Relaxed structures from a DFT study of benzotriazole adsorbed on amorphous Si3N4 with 4.3 NH2 and 4.3 NH per nm²

They can include metastable forms and reference structures, such as a clean host or a free molecule. Learned potentials proposed many of the starting structures, and made any amorphous part.

A slab (C6H33N49Si31), relaxed in r2SCAN+rVV10 with the first 39 atoms held:
119
Lattice="10.7284 0 0 0.5929 10.8538 0 0 0 30" pbc="T T F"
H 2.188 4.547 5
H 5.754 2.33 5.18
H 10.494 4.261 5.169
H 3.997 7.335 5.398
H 6.981 8.052 5.417
H 3.483 2.948 5.589
H 6.258 10.457 5.727
H 5.228 4.859 5.786
Si 1.007 4.577 5.898
H 1.956 8.568 6.009
H 10.335 1.802 6.179
N 3.734 6.919 6.282
Si 5.192 1.868 6.478
N 3.711 2.662 6.536
N 8.811 6.255 6.483
H 2.967 10.382 6.474
N 5.474 0.144 6.553
H 8.732 0.884 6.606
H 11.187 8.916 6.608
N 0.959 6.191 6.706
Si 7.428 7.49 6.714
N 8.138 0.096 6.828
Si 4.791 5.75 6.882
Si 2.231 7.385 6.867
N 10.335 8.554 7.019
N 1.193 3.546 7.276
Si 10.277 6.88 7.401
N 3.258 10.443 7.433
Si 10.619 2.415 7.501
N 6.178 6.616 7.522
Si 6.697 0.455 7.707
N 6.376 2.136 7.84
Si 2.889 3.427 7.774
Si 9.291 9.658 7.783
Si 8.696 4.95 7.914
N 7.897 8.588 7.904
N 9.094 3.269 7.985
N 3.942 4.813 8.137
N 2.371 7.853 8.543
Si 2.256 0.797 8.614
N 0.536 1.137 8.56
Si 3.483 9.262 8.636
Si 7.497 3.029 8.838
N 9.804 5.961 8.784
N 7.273 4.74 8.888
N 3.071 2.264 9
N 4.981 8.649 9.041
Si 6.646 8.91 9.041
Si 6.425 6.2 9.216
N 7.099 10.527 9.344
N 9.642 10.521 9.315
Si 3.922 5.096 9.822
N 3.407 10.562 9.811
Si 10.522 0.266 9.897
Si 1.962 7.07 10.109
N 7.043 7.583 10.089
N 5.008 6.285 10.238
N 2.297 5.345 10.28
Si 10.025 5.742 10.444
N 7.789 2.458 10.456
Si 8.418 10.334 10.509
Si 3.66 2.448 10.621
N 4.638 3.794 10.601
Si 4.714 7.937 10.643
N 0.954 9.672 10.605
N 10.521 4.105 10.81
N 11.105 7.047 10.77
N 4.74 1.26 11.226
N 3.034 7.986 11.159
N 10.49 1.354 11.27
Si 9.425 2.765 11.274
Si 4.374 10.703 11.255
Si 1.447 4.249 11.363
Si 10.617 8.574 11.422
N 8.938 8.855 11.365
H 5.084 4.034 11.479
N 8.714 6.005 11.505
Si 6.449 1.772 11.552
N 2.232 2.707 11.59
Si 7.899 7.492 11.557
N 5.271 9.272 11.639
Si 2.132 9.366 11.831
N 7.395 0.392 11.894
Si 1.273 1.401 12.23
H 8.584 5.289 12.213
N 2.941 10.825 12.319
H 5.292 9.077 12.635
H 7.875 10.687 12.726
N 6.2 2.821 12.864
N 9.004 3.214 12.897
N 0.844 8.818 12.873
N 1.475 4.98 12.965
H 0.842 5.772 13.035
N 7.011 7.441 13.022
H 6.855 3.526 13.159
H 8.47 2.521 13.409
H 5.324 2.886 13.359
H 9.847 3.385 13.434
H 7.074 6.595 13.568
H 0.925 8.15 13.625
H 6.948 8.232 13.643
H 1.213 4.298 13.673
H 2.975 5.609 13.671
N 0.799 1.855 13.833
H 10.759 1.308 14.203
N 3.827 5.793 14.26
H 3.072 8.623 14.307
H 1.566 1.798 14.494
N 4.59 4.734 14.581
C 3.941 8.26 14.839
C 4.309 6.912 14.851
N 5.565 5.108 15.354
C 4.753 9.13 15.543
H 4.509 10.186 15.547
C 5.436 6.458 15.564
C 6.235 7.347 16.288
C 5.883 8.682 16.259
H 7.101 6.994 16.834
H 6.479 9.407 16.801

A slab (C6H33N49Si31), relaxed in r2SCAN+rVV10 with the first 39 atoms held:
119
Lattice="10.7284 0 0 0.5929 10.8538 0 0 0 30" pbc="T T F"
H 2.188 4.547 5
H 5.754 2.33 5.18
H 10.494 4.261 5.169
H 3.997 7.335 5.398
H 6.981 8.052 5.417
H 3.483 2.948 5.589
H 6.258 10.457 5.727
H 5.228 4.859 5.786
Si 1.007 4.577 5.898
H 1.956 8.568 6.009
H 10.335 1.802 6.179
N 3.734 6.919 6.282
Si 5.192 1.868 6.478
N 3.711 2.662 6.536
N 8.811 6.255 6.483
H 2.967 10.382 6.474
N 5.474 0.144 6.553
H 8.732 0.884 6.606
H 11.187 8.916 6.608
N 0.959 6.191 6.706
Si 7.428 7.49 6.714
N 8.138 0.096 6.828
Si 4.791 5.75 6.882
Si 2.231 7.385 6.867
N 10.335 8.554 7.019
N 1.193 3.546 7.276
Si 10.277 6.88 7.401
N 3.258 10.443 7.433
Si 10.619 2.415 7.501
N 6.178 6.616 7.522
Si 6.697 0.455 7.707
N 6.376 2.136 7.84
Si 2.889 3.427 7.774
Si 9.291 9.658 7.783
Si 8.696 4.95 7.914
N 7.897 8.588 7.904
N 9.094 3.269 7.985
N 3.942 4.813 8.137
N 2.371 7.853 8.543
Si 2.257 0.797 8.614
N 0.536 1.137 8.559
Si 3.484 9.262 8.636
Si 7.496 3.029 8.839
N 9.804 5.961 8.784
N 7.272 4.74 8.887
N 3.071 2.264 9.001
N 4.981 8.648 9.04
Si 6.645 8.91 9.041
Si 6.425 6.201 9.217
N 7.098 10.528 9.344
N 9.641 10.523 9.315
Si 3.922 5.097 9.822
N 3.408 10.562 9.81
Si 10.521 0.267 9.896
Si 1.961 7.071 10.109
N 7.044 7.584 10.088
N 5.008 6.286 10.239
N 2.297 5.346 10.28
Si 10.024 5.743 10.444
N 7.788 2.46 10.457
Si 8.418 10.335 10.509
Si 3.659 2.45 10.622
N 4.637 3.795 10.601
Si 4.713 7.938 10.642
N 0.953 9.674 10.604
N 10.521 4.107 10.812
N 11.104 7.048 10.769
N 4.739 1.261 11.227
N 3.033 7.988 11.159
N 10.489 1.356 11.27
Si 9.424 2.767 11.274
Si 4.373 10.704 11.255
Si 1.447 4.251 11.365
Si 10.616 8.575 11.421
N 8.938 8.857 11.365
H 5.082 4.038 11.48
N 8.713 6.006 11.504
Si 6.448 1.774 11.553
N 2.231 2.709 11.591
Si 7.899 7.493 11.556
N 5.271 9.274 11.637
Si 2.131 9.367 11.83
N 7.394 0.394 11.894
Si 1.272 1.402 12.229
H 8.586 5.292 12.217
N 2.94 10.827 12.318
H 5.302 9.079 12.633
H 7.874 10.689 12.726
N 6.2 2.821 12.868
N 9.003 3.216 12.897
N 0.843 8.819 12.873
N 1.478 4.984 12.966
H 0.836 5.767 13.041
N 7.014 7.449 13.023
H 6.85 3.533 13.156
H 8.465 2.527 13.411
H 5.32 2.894 13.355
H 9.845 3.388 13.436
H 7.054 6.596 13.561
H 0.923 8.147 13.621
H 6.965 8.237 13.649
H 1.229 4.298 13.675
H 2.977 5.654 13.667
N 0.796 1.854 13.833
H 10.749 1.313 14.197
N 3.826 5.854 14.251
H 3.015 8.671 14.315
H 1.559 1.787 14.497
N 4.615 4.811 14.563
C 4.287 6.982 14.847
C 3.895 8.322 14.838
N 5.585 5.203 15.334
C 4.696 9.207 15.536
H 4.434 10.259 15.539
C 5.427 6.548 15.552
C 5.839 8.78 16.244
C 6.215 7.451 16.27
H 7.091 7.115 16.81
H 6.426 9.516 16.781

A slab (C6H33N49Si31), relaxed in r2SCAN+rVV10 with the first 39 atoms held:
119
Lattice="10.7284 0 0 0.5929 10.8538 0 0 0 30" pbc="T T F"
H 2.188 4.547 5
H 5.754 2.33 5.18
H 10.494 4.261 5.169
H 3.997 7.335 5.398
H 6.981 8.052 5.417
H 3.483 2.948 5.589
H 6.258 10.457 5.727
H 5.228 4.859 5.786
Si 1.007 4.577 5.898
H 1.956 8.568 6.009
H 10.335 1.802 6.179
N 3.734 6.919 6.282
Si 5.192 1.868 6.478
N 3.711 2.662 6.536
N 8.811 6.255 6.483
H 2.967 10.382 6.474
N 5.474 0.144 6.553
H 8.732 0.884 6.606
H 11.187 8.916 6.608
N 0.959 6.191 6.706
Si 7.428 7.49 6.714
N 8.138 0.096 6.828
Si 4.791 5.75 6.882
Si 2.231 7.385 6.867
N 10.335 8.554 7.019
N 1.193 3.546 7.276
Si 10.277 6.88 7.401
N 3.258 10.443 7.433
Si 10.619 2.415 7.501
N 6.178 6.616 7.522
Si 6.697 0.455 7.707
N 6.376 2.136 7.84
Si 2.889 3.427 7.774
Si 9.291 9.658 7.783
Si 8.696 4.95 7.914
N 7.897 8.588 7.904
N 9.094 3.269 7.985
N 3.942 4.813 8.137
N 2.371 7.853 8.543
Si 2.262 0.796 8.614
N 0.541 1.14 8.56
Si 3.485 9.258 8.627
Si 7.496 3.03 8.84
N 9.801 5.962 8.788
N 7.274 4.741 8.891
N 3.077 2.261 8.999
N 4.979 8.626 8.992
Si 6.638 8.919 9.037
Si 6.424 6.2 9.217
N 7.099 10.532 9.343
N 9.64 10.535 9.31
Si 3.919 5.093 9.824
N 3.421 10.558 9.81
Si 10.521 0.274 9.891
Si 1.965 7.062 10.097
N 7.023 7.596 10.108
N 5.011 6.28 10.243
N 2.292 5.342 10.266
Si 10.035 5.742 10.45
N 7.787 2.464 10.463
Si 8.422 10.344 10.508
Si 3.655 2.45 10.624
N 4.632 3.793 10.603
Si 4.714 7.939 10.61
N 0.965 9.682 10.584
N 10.528 4.112 10.829
N 11.112 7.052 10.762
N 3.038 7.994 11.127
N 4.745 1.269 11.236
Si 4.395 10.704 11.245
N 10.482 1.352 11.272
Si 9.433 2.775 11.281
Si 1.464 4.262 11.396
Si 10.639 8.58 11.409
N 8.967 8.867 11.351
H 5.07 4.016 11.494
N 8.719 6.024 11.507
Si 7.925 7.517 11.547
Si 6.452 1.781 11.55
N 2.224 2.695 11.586
N 5.252 9.273 11.59
Si 2.147 9.368 11.799
N 7.377 0.387 11.899
Si 1.265 1.404 12.229
H 8.584 5.338 12.242
N 2.952 10.825 12.317
H 5.844 9.128 12.403
H 7.863 10.685 12.736
N 6.183 2.882 12.832
N 9.015 3.195 12.916
N 0.869 8.832 12.855
N 1.586 4.979 12.961
N 7.08 7.702 13.038
H 1.152 5.884 13.081
H 6.935 3.447 13.198
H 8.588 2.435 13.435
H 9.858 3.448 13.422
H 6.432 6.988 13.352
H 5.474 2.658 13.513
H 0.954 8.192 13.631
H 1.37 4.374 13.742
H 3.167 7.277 13.737
N 0.802 1.824 13.84
H 7.637 8.004 13.826
H 3.716 10.25 13.988
H 10.767 1.275 14.215
H 1.567 1.792 14.504
C 3.946 7.302 14.488
H 4.069 5.187 14.627
N 4.323 9.803 14.692
C 4.479 6.125 14.983
C 4.516 8.487 14.96
N 5.224 10.56 15.359
C 5.535 6.119 15.92
C 5.584 8.492 15.877
N 5.979 9.793 16.079
H 5.908 5.168 16.281
C 6.1 7.294 16.378
H 6.917 7.297 17.089

A slab (C6H33N49Si31), relaxed in r2SCAN+rVV10 with the first 39 atoms held:
119
Lattice="10.7284 0 0 0.5929 10.8538 0 0 0 30" pbc="T T F"
H 2.188 4.547 5
H 5.754 2.33 5.18
H 10.494 4.261 5.169
H 3.997 7.335 5.398
H 6.981 8.052 5.417
H 3.483 2.948 5.589
H 6.258 10.457 5.727
H 5.228 4.859 5.786
Si 1.007 4.577 5.898
H 1.956 8.568 6.009
H 10.335 1.802 6.179
N 3.734 6.919 6.282
Si 5.192 1.868 6.478
N 3.711 2.662 6.536
N 8.811 6.255 6.483
H 2.967 10.382 6.474
N 5.474 0.144 6.553
H 8.732 0.884 6.606
H 11.187 8.916 6.608
N 0.959 6.191 6.706
Si 7.428 7.49 6.714
N 8.138 0.096 6.828
Si 4.791 5.75 6.882
Si 2.231 7.385 6.867
N 10.335 8.554 7.019
N 1.193 3.546 7.276
Si 10.277 6.88 7.401
N 3.258 10.443 7.433
Si 10.619 2.415 7.501
N 6.178 6.616 7.522
Si 6.697 0.455 7.707
N 6.376 2.136 7.84
Si 2.889 3.427 7.774
Si 9.291 9.658 7.783
Si 8.696 4.95 7.914
N 7.897 8.588 7.904
N 9.094 3.269 7.985
N 3.942 4.813 8.137
N 2.371 7.853 8.543
Si 2.254 0.798 8.614
N 0.533 1.141 8.568
Si 3.471 9.263 8.638
Si 7.497 3.028 8.846
N 9.789 5.978 8.785
N 7.275 4.745 8.898
N 3.067 2.266 9.002
N 4.973 8.637 8.991
Si 6.623 8.927 9.005
Si 6.407 6.197 9.216
N 7.1 10.529 9.34
N 9.651 10.514 9.305
Si 3.918 5.08 9.826
N 3.399 10.564 9.809
Si 10.526 0.261 9.906
Si 2 7.068 10.112
N 6.95 7.632 10.137
N 5 6.273 10.238
N 2.304 5.338 10.281
Si 10.055 5.739 10.436
N 7.785 2.448 10.461
Si 8.432 10.296 10.485
Si 3.637 2.441 10.632
N 4.636 3.776 10.61
Si 4.769 7.95 10.626
N 0.962 9.668 10.612
N 10.53 4.097 10.758
N 0.411 7.035 10.756
N 3.076 8.015 11.147
N 4.718 1.246 11.23
N 10.458 1.342 11.288
Si 9.434 2.784 11.266
N 8.969 8.819 11.315
Si 4.324 10.702 11.278
Si 1.437 4.255 11.393
Si 10.643 8.547 11.409
Si 6.428 1.742 11.533
H 5.055 4.024 11.499
N 8.747 6.02 11.505
Si 7.916 7.48 11.535
N 2.212 2.697 11.602
N 5.231 9.284 11.691
H 6.197 9.595 11.772
N 7.247 0.261 11.858
Si 2.13 9.353 11.857
H 8.547 5.265 12.158
Si 1.249 1.401 12.258
N 2.912 10.824 12.329
H 7.633 0.04 12.763
N 6.267 2.77 12.871
N 9.04 3.309 12.872
N 0.835 8.792 12.873
N 1.331 4.938 12.964
H 1.312 5.943 13.048
N 7.004 7.412 13.016
H 6.934 3.501 13.063
H 9.893 3.627 13.331
H 6.456 8.226 13.267
H 5.415 2.87 13.4
H 5.464 6.209 13.447
H 8.605 2.628 13.482
H 1.887 4.524 13.697
H 0.928 8.156 13.651
N 0.765 1.831 13.846
H 7.584 7.152 13.806
N 4.673 5.982 14.061
H 4.327 8.88 14.071
H 0.081 1.224 14.278
N 4.404 4.715 14.435
H 1.52 2.001 14.498
C 3.875 6.853 14.729
C 3.74 8.243 14.722
N 3.448 4.717 15.311
C 3.078 6.021 15.536
C 2.772 8.763 15.559
H 2.614 9.835 15.568
C 2.095 6.565 16.367
C 1.96 7.94 16.367
H 1.472 5.927 16.981
H 1.211 8.404 16.998
